Relaxed structures: P4/mbm V3B2(110) on Ia-3 Lu2O3(110)

3 cells of V3B2(110) on 1 of Lu2O3(110), with [001] along [1-1-1]; the film is strained by +3.8% and −1.6% in the plane and −0.5% along its normal. The learned potential PET-MAD placed the film on the substrate, for up to three pairs of terminations. DFT then relaxed up to 6 Å on each side of the interface, with the rest of the substrate held and the rest of the film rigid, and the same atoms of each slab alone.

The interface (36 B, 40 Lu, 60 O and 54 V atoms), relaxed in r2SCAN+rVV10:
190
Lattice="8.8676 0 0 -2.9559 8.3605 0 0 0 43.2" pbc="T T F"
O 4.967 0.748 6.77
Lu 1.667 4.94 6.844
O 3.803 4.956 6.848
O 5.231 7.742 6.772
O -0.438 5.33 6.938
Lu 4.214 2.812 7.036
O 1.951 2.932 7.112
Lu -1.708 7.018 7.056
Lu 7.052 1.133 7.216
O 6.278 3.157 7.163
Lu 4.241 6.384 8.349
O -0.742 8.266 8.38
O 1.949 6.173 8.51
Lu -1.437 4.136 8.601
O -0.464 2.188 8.665
Lu 1.444 8.334 8.684
O 6.373 6.112 8.779
O 6.568 0.085 9.041
Lu 1.635 1.945 8.982
O 3.904 2.103 9.025
Lu -1.287 7.152 10.343
O 6.369 3.146 10.391
O 3.954 5.439 10.364
O -0.446 5.077 10.484
Lu 7.564 1.327 10.554
O 1.973 3.367 10.644
Lu 1.678 5.506 10.576
O 0.82 0.745 10.741
O 0.807 7.6 10.727
Lu 4.249 3.291 10.792
Lu 7.194 4.319 12.145
O 3.788 8.356 12.065
O -2.252 6.504 12.15
O 3.659 1.77 12.3
Lu 1.478 2.09 12.385
Lu 4.434 6.27 12.385
O -0.704 2.41 12.47
O 2.252 6.037 12.62
Lu 1.674 8.222 12.625
O 5.079 4.185 12.705
Lu 7.586 0.906 13.955
O 2.123 3.41 14.031
O -0.832 4.946 14.039
O 0.971 0.819 14.116
Lu 4.238 2.858 14.195
Lu -1.674 7.038 14.195
O 0.449 7.459 14.274
O 5.463 1.048 14.359
Lu 1.282 5.364 14.435
O 4.941 7.134 14.351
O 5.208 4.094 15.685
O 7.896 2.046 15.77
Lu 1.282 2.229 15.765
O 2.507 6.411 15.92
Lu 4.434 0 16.005
Lu -1.478 4.18 16.005
O 3.405 1.95 16.09
Lu 4.63 6.132 16.245
O -1.985 6.315 16.24
O 0.703 4.267 16.325
Lu 4.63 2.997 17.575
O 5.463 0.901 17.736
O 0.971 1.226 17.659
O 0.449 7.312 17.651
Lu 7.586 1.322 17.815
Lu 1.674 5.503 17.815
O 4.941 7.541 17.894
O 6.744 3.414 17.971
O 3.788 4.951 17.979
Lu -1.674 7.454 18.055
O 0.837 4.155 19.33
Lu 4.252 0.155 19.385
O 3.685 2.339 19.446
O 6.617 5.932 19.508
Lu 1.504 2.081 19.643
Lu 4.431 6.253 19.592
O 2.25 6.592 19.732
O 8.171 1.837 19.887
Lu -1.284 4.021 19.856
O -0.834 8.344 19.871
O 3.933 4.93 21.236
Lu 1.697 5.03 21.224
O 5.071 0.812 21.292
Lu -1.643 7.076 21.345
O 5.122 7.527 21.309
Lu 4.243 2.838 21.589
O 6.409 3.273 21.568
O -0.462 5.279 21.59
Lu 7.202 1.165 21.74
O 2.025 2.9 21.665
O 2.269 0.018 22.598
Lu 4.184 6.315 22.884
O 2.047 6.146 23.003
Lu 1.35 8.117 23.072
Lu -1.326 4.139 23.188
O -0.481 2.187 23.273
O 3.562 8.333 23.393
Lu 1.612 1.76 23.495
O 4.003 1.895 23.962
O 6.165 5.966 24.052
V 5.439 2.667 25.217
V 3.654 8.23 25.227
V 4.672 5.343 25.364
V 2.155 6.098 25.434
V 8.053 1.988 25.496
V 3.156 3.315 25.614
V 6.111 7.458 25.596
V 4.044 0.635 25.729
V 7.012 4.799 25.752
V 0.639 4.029 26.283
V -0.269 6.873 26.324
V 1.583 1.22 26.389
B 6.085 1.279 26.792
B 4.11 6.819 26.817
B 5.09 3.989 26.874
B 1.07 5.739 27.627
B 3.007 0.161 27.705
V 7.975 0.355 27.679
V 4.158 2.134 27.721
B 0.242 2.344 27.657
B 2.013 2.96 27.657
V 7.003 3.139 27.705
V 3.194 4.927 27.688
B -0.678 5.134 27.673
V 6.022 5.924 27.722
V 2.209 7.714 27.683
B -1.71 7.888 27.675
B 6.078 1.245 28.582
B 5.087 4.027 28.618
B 4.104 6.823 28.586
V 1.633 1.248 29.121
V 0.661 4.038 29.115
V -0.321 6.818 29.116
V 4.107 0.548 29.695
V 8.047 1.945 29.683
V 3.108 3.341 29.689
V 7.074 4.728 29.693
V 2.135 6.125 29.679
V 6.078 7.521 29.695
V 5.582 2.637 30.278
V 4.6 5.429 30.276
V 3.613 8.214 30.265
B 1.151 2.64 30.818
B 0.165 5.427 30.818
B -0.82 8.214 30.818
V 0.23 0.748 31.697
B 5.202 0.937 31.688
B 6.95 1.555 31.689
V 3.057 1.746 31.696
V -0.755 3.534 31.697
B 4.217 3.724 31.688
B 5.965 4.342 31.689
V 2.071 4.533 31.696
V -1.74 6.321 31.697
B 3.232 6.51 31.688
B 4.98 7.129 31.689
V 1.086 7.319 31.696
B 1.151 2.641 32.598
B 0.166 5.428 32.598
B -0.82 8.215 32.598
V 5.583 2.64 33.099
V 4.598 5.427 33.099
V 3.613 8.214 33.099
V 4.12 0.555 33.699
V 8.033 1.938 33.695
V 3.135 3.342 33.699
V 7.048 4.725 33.695
V 2.149 6.129 33.699
V 6.063 7.512 33.695
V 1.642 1.248 34.342
V 0.657 4.035 34.342
V -0.329 6.822 34.342
B 6.078 1.247 34.727
B 5.093 4.034 34.727
B 4.107 6.82 34.727
B 3.008 0.163 35.596
B 0.276 2.332 35.594
B 2.023 2.95 35.596
B -0.709 5.119 35.594
B 1.038 5.736 35.596
B -1.694 7.906 35.594
V 7.937 0.336 35.725
V 4.221 2.16 35.724
V 6.952 3.123 35.725
V 3.235 4.947 35.724
V 5.966 5.91 35.725
V 2.25 7.733 35.724
B 6.077 1.249 36.406
B 5.091 4.036 36.406
B 4.106 6.823 36.406

The strained slab of P4/mbm V3B2(110) alone (36 B and 54 V atoms), relaxed in r2SCAN+rVV10:
90
Lattice="8.8676 0 0 -2.9559 8.3605 0 0 0 25.6" pbc="T T F"
V 5.599 2.637 7.221
V 4.614 5.424 7.221
V 3.629 8.211 7.221
V 4.202 0.576 7.609
V 7.982 1.911 7.609
V 3.216 3.363 7.609
V 6.996 4.698 7.609
V 2.231 6.15 7.609
V 6.011 7.484 7.609
V 1.658 1.244 8.27
V 0.672 4.03 8.27
V -0.313 6.817 8.27
B 6.092 1.243 8.798
B 5.106 4.03 8.798
B 4.121 6.817 8.798
B 3.029 0.16 9.611
B 0.287 2.327 9.611
B 2.044 2.947 9.611
B -0.699 5.114 9.611
B 1.058 5.734 9.611
B -1.684 7.901 9.611
V 7.999 0.348 9.661
V 4.184 2.139 9.661
V 7.014 3.135 9.661
V 3.199 4.926 9.661
V 6.028 5.922 9.661
V 2.214 7.713 9.661
B 6.092 1.243 10.566
B 5.106 4.03 10.566
B 4.121 6.817 10.566
V 1.658 1.244 11.067
V 0.672 4.03 11.067
V -0.313 6.817 11.067
V 4.115 0.545 11.647
V 8.068 1.942 11.647
V 3.13 3.332 11.647
V 7.083 4.729 11.647
V 2.144 6.119 11.647
V 6.098 7.516 11.647
V 5.599 2.637 12.235
V 4.614 5.424 12.235
V 3.629 8.211 12.235
B 1.165 2.637 12.775
B 0.18 5.424 12.775
B -0.805 8.211 12.775
B 5.217 0.934 13.646
B 6.965 1.552 13.647
B 4.232 3.721 13.646
B 5.98 4.339 13.647
B 3.246 6.508 13.646
B 4.994 7.126 13.647
V 0.245 0.745 13.655
V 3.071 1.743 13.654
V -0.74 3.531 13.655
V 2.086 4.53 13.654
V -1.726 6.318 13.655
V 1.101 7.317 13.654
B 1.166 2.638 14.556
B 0.18 5.425 14.556
B -0.805 8.212 14.556
V 5.598 2.637 15.056
V 4.613 5.424 15.056
V 3.628 8.211 15.056
V 4.135 0.552 15.656
V 8.048 1.935 15.653
V 3.149 3.339 15.656
V 7.063 4.722 15.653
V 2.164 6.126 15.656
V 6.077 7.509 15.653
V 1.657 1.245 16.299
V 0.671 4.032 16.299
V -0.314 6.819 16.299
B 6.093 1.244 16.684
B 5.107 4.031 16.684
B 4.122 6.817 16.684
B 3.023 0.16 17.553
B 0.291 2.329 17.552
B 2.038 2.947 17.553
B -0.694 5.116 17.552
B 1.052 5.734 17.553
B -1.68 7.903 17.552
V 7.952 0.334 17.683
V 4.235 2.157 17.682
V 6.966 3.12 17.683
V 3.25 4.944 17.682
V 5.981 5.907 17.683
V 2.265 7.731 17.682
B 6.091 1.246 18.364
B 5.106 4.033 18.364
B 4.121 6.82 18.364

The interface (36 B, 40 Lu, 60 O and 54 V atoms), relaxed in r2SCAN+rVV10:
190
Lattice="8.8676 0 0 -2.9559 8.3605 0 0 0 43.2" pbc="T T F"
O 0.826 4.126 6.691
O 3.718 2.289 6.775
Lu 4.181 0.213 6.922
O 6.438 5.718 6.914
O 2.374 6.754 6.932
Lu 1.488 2.146 7.096
Lu 4.46 6.322 7.132
O 2.187 0.006 7.315
O 8.203 1.874 7.283
Lu -1.201 4.028 7.274
Lu 1.667 5.172 8.363
O 5.08 7.588 8.645
O 5.077 0.771 8.703
O 3.911 5.049 8.674
Lu -1.661 7.018 8.693
Lu 4.254 2.891 8.778
O 6.369 3.281 8.941
O -0.438 5.22 8.93
Lu 7.225 1.225 9.037
O 1.996 2.998 8.973
O -0.718 8.261 10.293
O 1.968 6.208 10.371
Lu 4.228 6.411 10.42
O -0.435 2.232 10.566
Lu -1.466 4.191 10.637
O 6.359 6.129 10.713
Lu 1.472 8.357 10.652
Lu 1.685 1.959 10.865
O 3.935 2.155 10.872
O 6.63 0.071 10.977
Lu -1.282 7.177 12.223
O 6.361 3.132 12.299
O 3.927 5.407 12.307
O -0.449 5.082 12.384
Lu 7.586 1.322 12.463
O 1.985 3.361 12.542
Lu 1.674 5.503 12.463
O 0.832 0.77 12.627
O 0.832 7.595 12.619
Lu 4.238 3.274 12.703
Lu 7.194 4.319 14.033
O -2.252 6.504 14.038
O 3.788 8.356 13.953
O 3.659 1.77 14.188
Lu 1.478 2.09 14.273
Lu 4.434 6.27 14.273
O -0.704 2.41 14.358
O 2.252 6.037 14.508
Lu 1.674 8.222 14.513
O 5.079 4.185 14.593
Lu 7.586 0.906 15.843
O 2.123 3.41 15.92
O -0.832 4.946 15.928
O 0.971 0.819 16.004
Lu 4.238 2.858 16.083
Lu -1.674 7.038 16.083
O 5.463 1.048 16.247
O 4.941 7.134 16.239
O 0.449 7.459 16.162
Lu 1.282 5.364 16.323
O 5.208 4.094 17.574
O 7.896 2.046 17.659
Lu 1.282 2.229 17.653
O 2.507 6.411 17.809
Lu 4.434 0 17.893
Lu -1.478 4.18 17.893
O 3.405 1.95 17.979
Lu 4.63 6.132 18.134
O -1.985 6.315 18.128
O 0.703 4.267 18.213
Lu 4.641 3.008 19.449
O 5.482 0.918 19.538
O 0.453 7.282 19.498
O 0.95 1.221 19.562
Lu 7.583 1.342 19.744
Lu 1.704 5.495 19.668
O 4.969 7.541 19.837
O 6.766 3.429 19.927
O 3.831 4.973 19.887
Lu -1.666 7.45 19.924
Lu 4.287 0.141 21.179
O 3.566 2.33 21.162
O 0.786 4.155 21.172
Lu 1.471 2.054 21.544
O 6.687 5.948 21.487
O 2.317 6.6 21.523
Lu 4.493 6.29 21.601
O 2.181 0.019 21.791
O 8.172 1.877 21.836
Lu -1.248 4.002 21.883
O 5.426 1.05 22.624
Lu 1.796 5.036 22.887
Lu 4.275 2.732 23.198
O 3.945 4.896 23.194
Lu -1.525 7.09 23.236
O 5.243 7.503 23.349
O 2.108 2.906 23.476
O -0.352 5.21 23.536
Lu 7.206 1.012 23.578
O 6.493 3.32 24.023
V 6.718 4.905 25.239
V 3.687 5.132 25.204
V 0.565 5.223 25.343
V 2.144 2.976 25.462
V 5.213 7.137 25.541
V 2.184 7.1 25.732
V -0.801 2.9 25.784
V 5.258 2.924 25.803
V -0.785 7.151 25.949
V 0.71 0.881 26.387
V 3.692 0.902 26.367
V 6.623 0.823 26.48
B 2.185 5.032 26.84
B 5.173 5.072 26.823
B -0.79 5.031 26.93
B 2.198 1.837 27.704
V 3.673 3.57 27.733
V 3.67 6.536 27.739
B 5.169 8.272 27.744
B 2.202 0 27.786
B 5.133 1.791 27.78
B 8.116 1.783 27.773
V 6.62 3.536 27.773
V 0.711 3.557 27.762
V -2.238 6.55 27.796
V 0.718 6.553 27.799
B 2.173 8.294 27.767
B 2.201 5.043 28.641
B 5.141 5.046 28.638
B -0.765 5.044 28.686
V 0.721 0.879 29.198
V 3.67 0.882 29.199
V 6.628 0.858 29.2
V -0.756 2.953 29.769
V 2.197 2.966 29.753
V 5.146 2.962 29.767
V -0.763 7.146 29.779
V 2.197 7.137 29.767
V 5.147 7.14 29.762
V 0.718 5.051 30.347
V 3.672 5.052 30.339
V 6.624 5.045 30.351
B 2.194 0.87 30.896
B 5.15 0.87 30.896
B 8.105 0.87 30.896
V 0.715 2.369 31.774
V 3.671 2.369 31.774
V 6.627 2.369 31.774
B -0.763 4.123 31.766
B 2.193 4.123 31.766
B 5.149 4.123 31.766
B -0.762 5.977 31.767
B 2.194 5.977 31.767
B 5.149 5.977 31.767
V -2.24 7.732 31.775
V 0.716 7.732 31.775
V 3.672 7.732 31.775
B 2.194 0.871 32.676
B 5.15 0.871 32.676
B 8.106 0.871 32.676
V 0.716 5.05 33.177
V 3.672 5.05 33.177
V 6.628 5.05 33.177
V -0.762 2.975 33.777
V 2.194 2.975 33.777
V 5.15 2.975 33.777
V -0.762 7.125 33.773
V 2.193 7.125 33.773
V 5.149 7.125 33.773
V 0.717 0.87 34.42
V 3.673 0.87 34.42
V 6.629 0.87 34.42
B -0.762 5.051 34.804
B 2.194 5.051 34.804
B 5.149 5.051 34.804
B 2.195 1.796 35.673
B 5.151 1.796 35.673
B 8.106 1.796 35.673
B -0.761 8.304 35.672
B 2.195 8.304 35.672
B 5.151 8.304 35.672
V 0.718 3.605 35.802
V 3.673 3.605 35.802
V 6.629 3.605 35.802
V -2.24 6.501 35.803
V 0.716 6.501 35.803
V 3.672 6.501 35.803
B -0.76 5.051 36.484
B 2.196 5.051 36.484
B 5.152 5.051 36.484

The interface (36 B, 40 Lu, 60 O and 54 V atoms), relaxed in r2SCAN+rVV10:
190
Lattice="8.8676 0 0 -2.9559 8.3605 0 0 0 43.2" pbc="T T F"
O 4.967 0.748 6.621
O 5.231 7.742 6.622
Lu 1.667 4.94 6.694
O 3.803 4.956 6.699
O -0.438 5.33 6.789
Lu 4.214 2.812 6.886
Lu -1.708 7.018 6.906
O 1.951 2.932 6.963
O 6.278 3.157 7.013
Lu 7.052 1.133 7.066
Lu 4.241 6.384 8.2
O -0.742 8.266 8.231
O 1.949 6.173 8.361
O -0.464 2.188 8.516
Lu -1.437 4.136 8.451
Lu 1.444 8.334 8.534
O 6.373 6.112 8.629
Lu 1.635 1.945 8.832
O 6.568 0.085 8.891
O 3.904 2.103 8.876
O 6.369 3.146 10.241
O 3.954 5.439 10.214
Lu -1.287 7.152 10.193
O -0.446 5.077 10.335
Lu 7.564 1.327 10.404
Lu 1.678 5.506 10.426
O 1.973 3.367 10.494
O 0.82 0.745 10.591
Lu 4.249 3.291 10.642
O 0.807 7.6 10.577
O 3.788 8.356 11.915
Lu 7.194 4.319 11.995
O -2.252 6.504 12
O 3.659 1.77 12.15
Lu 1.478 2.09 12.235
Lu 4.434 6.27 12.235
O -0.704 2.41 12.32
O 2.252 6.037 12.47
Lu 1.674 8.222 12.475
O 5.079 4.185 12.555
Lu 7.586 0.906 13.805
O 2.123 3.41 13.882
O -0.832 4.946 13.89
O 0.971 0.819 13.966
Lu 4.238 2.858 14.045
Lu -1.674 7.038 14.045
O 0.449 7.459 14.124
O 5.463 1.048 14.209
O 4.941 7.134 14.201
Lu 1.282 5.364 14.286
O 5.208 4.094 15.536
O 7.896 2.046 15.621
Lu 1.282 2.229 15.615
O 2.507 6.411 15.771
Lu 4.434 0 15.855
O 3.405 1.95 15.941
Lu -1.478 4.18 15.855
Lu 4.63 6.132 16.096
O -1.985 6.315 16.09
O 0.703 4.267 16.175
Lu 4.63 2.997 17.425
O 0.971 1.226 17.51
O 0.449 7.312 17.502
O 5.463 0.901 17.587
Lu 7.586 1.322 17.666
Lu 1.674 5.503 17.666
O 4.941 7.541 17.745
O 6.744 3.414 17.822
O 3.788 4.951 17.83
Lu -1.674 7.454 17.906
O 0.843 4.131 19.136
Lu 4.237 0.142 19.264
O 3.684 2.314 19.311
O 6.615 5.948 19.383
Lu 4.446 6.254 19.412
Lu 1.5 2.056 19.537
O 2.267 6.6 19.511
O 8.161 1.831 19.725
Lu -1.283 4.038 19.684
O -0.835 8.334 19.791
O 3.908 4.911 21.033
Lu 1.685 5.06 20.972
O 5.037 7.557 21.097
O 5.053 0.765 21.251
Lu -1.705 7.044 21.329
O 6.444 3.278 21.373
O -0.431 5.263 21.379
Lu 7.187 1.159 21.531
Lu 4.259 2.85 21.453
O 1.972 2.934 21.564
Lu 4.075 6.306 22.609
O 1.982 6.372 22.583
O 2.159 0.041 22.683
O -0.448 2.137 22.994
Lu -1.205 4.139 22.97
Lu 1.268 8.28 23.085
O 6.269 6.003 23.155
Lu 1.668 1.899 23.489
O 3.865 2.076 23.502
O 3.89 8.36 23.546
V 7.277 1.666 24.688
V 5.412 7.359 24.733
V 5.916 4.897 24.754
V 4.881 2.592 25.126
V 3.06 8.105 25.4
V 3.856 5.329 25.486
B -0.709 5.3 25.85
B 0.326 2.537 25.86
B -1.659 8.087 25.898
B 4.477 0.829 26.589
V 7.321 3.443 26.615
V 1.25 4.435 26.642
V 0.258 7.193 26.622
V 8.321 0.662 26.72
B 6.163 1.482 26.656
V 2.204 1.608 26.685
B 3.46 3.576 26.681
B 5.175 4.189 26.727
B 2.465 6.446 26.71
V 6.335 6.219 26.764
B 4.238 7.034 26.757
B 0.359 2.554 27.583
B -0.616 5.322 27.583
B -1.592 8.113 27.615
V 4.801 2.517 28.099
V 3.816 5.308 28.144
V 2.846 8.127 28.119
V 3.334 0.444 28.639
V 7.273 1.857 28.684
V 2.335 3.228 28.65
V 6.29 4.613 28.698
V 1.355 6.021 28.654
V 5.297 7.424 28.724
V 0.878 1.153 29.269
V -0.107 3.937 29.252
V -1.083 6.717 29.268
B 5.295 1.144 29.799
B 4.312 3.916 29.802
B 3.32 6.718 29.808
B 2.238 0.061 30.689
V 7.22 0.254 30.689
V 3.403 2.041 30.689
B -0.483 2.234 30.688
B 1.252 2.848 30.689
V 6.235 3.04 30.689
V 2.418 4.828 30.689
B -1.468 5.021 30.688
B 0.267 5.635 30.689
V 5.249 5.827 30.689
V 1.432 7.614 30.689
B -2.453 7.808 30.688
B 5.298 1.143 31.576
B 4.312 3.929 31.576
B 3.327 6.716 31.576
V 0.883 1.15 32.091
V -0.102 3.937 32.091
V -1.087 6.724 32.091
V 7.269 1.84 32.647
V 6.284 4.627 32.647
V 5.299 7.413 32.647
V 3.331 0.447 32.738
V 2.346 3.234 32.738
V 1.361 6.021 32.738
V 4.807 2.537 33.261
V 3.822 5.324 33.261
V 2.837 8.111 33.261
B 0.393 2.544 33.751
B -0.593 5.33 33.751
B -1.578 8.117 33.751
V 8.313 0.642 34.638
V 7.328 3.429 34.638
V 6.342 6.216 34.638
B 4.449 0.844 34.74
B 6.192 1.46 34.652
V 2.195 1.613 34.745
B 3.464 3.63 34.74
B 5.206 4.247 34.652
V 1.21 4.4 34.745
B 2.478 6.417 34.74
B 4.221 7.034 34.652
V 0.224 7.187 34.745
B 0.309 2.514 35.462
B -0.676 5.301 35.462
B -1.662 8.088 35.462
V 4.98 2.6 35.998
V 3.995 5.387 35.998
V 3.01 8.174 35.998
V 7.34 1.867 36.564
V 6.355 4.654 36.564
V 5.37 7.441 36.564

The strained slab of P4/mbm V3B2(110) alone (36 B and 54 V atoms), relaxed in r2SCAN+rVV10:
90
Lattice="8.8676 0 0 -2.9559 8.3605 0 0 0 25.6" pbc="T T F"
V 7.16 1.707 6.865
V 6.175 4.495 6.865
V 5.191 7.282 6.865
V 4.972 2.508 7.431
V 3.987 5.295 7.431
V 3.001 8.082 7.431
B 0.296 2.422 8.043
B -0.689 5.209 8.043
B -1.674 7.996 8.043
B 4.436 0.753 8.745
B 3.45 3.54 8.745
B 2.465 6.326 8.745
V 8.32 0.556 8.82
B 6.175 1.366 8.819
V 2.191 1.525 8.757
V 7.334 3.343 8.82
B 5.19 4.152 8.819
V 1.206 4.312 8.757
V 6.349 6.13 8.82
B 4.205 6.939 8.819
V 0.221 7.099 8.758
B 0.365 2.447 9.751
B -0.62 5.234 9.751
B -1.606 8.021 9.751
V 4.806 2.45 10.217
V 3.821 5.237 10.217
V 2.836 8.024 10.217
V 3.326 0.358 10.756
V 7.267 1.754 10.817
V 2.341 3.145 10.756
V 6.282 4.54 10.817
V 1.356 5.932 10.756
V 5.296 7.327 10.817
V 0.877 1.06 11.388
V -0.108 3.847 11.388
V -1.093 6.634 11.388
B 5.289 1.053 11.911
B 4.304 3.84 11.911
B 3.318 6.626 11.911
V 7.218 0.167 12.802
V 3.401 1.954 12.802
B -0.484 2.147 12.801
B 1.251 2.761 12.802
V 6.233 2.954 12.802
V 2.416 4.741 12.802
B -1.47 4.934 12.801
B 0.266 5.548 12.802
V 5.248 5.741 12.802
V 1.431 7.528 12.802
B -2.455 7.721 12.801
B -0.72 8.335 12.802
B 5.296 1.056 13.689
B 4.311 3.843 13.689
B 3.326 6.63 13.689
V 0.882 1.063 14.204
V -0.103 3.85 14.204
V -1.089 6.637 14.204
V 7.268 1.753 14.76
V 6.283 4.54 14.76
V 5.297 7.327 14.76
V 3.33 0.361 14.851
V 2.344 3.148 14.851
V 1.359 5.934 14.851
V 4.806 2.45 15.374
V 3.82 5.237 15.374
V 2.835 8.024 15.374
B 0.391 2.457 15.864
B -0.594 5.244 15.864
B -1.58 8.031 15.864
V 8.311 0.555 16.75
B 6.19 1.373 16.765
V 7.326 3.342 16.75
B 5.205 4.16 16.765
V 6.341 6.129 16.75
B 4.22 6.947 16.765
B 4.447 0.757 16.852
V 2.193 1.527 16.858
B 3.462 3.544 16.852
V 1.208 4.313 16.858
B 2.477 6.331 16.852
V 0.223 7.1 16.858
B 0.307 2.427 17.575
B -0.678 5.214 17.575
B -1.663 8.001 17.575
V 4.979 2.513 18.111
V 3.993 5.3 18.111
V 3.008 8.087 18.111
V 7.339 1.781 18.677
V 6.353 4.568 18.677
V 5.368 7.355 18.677
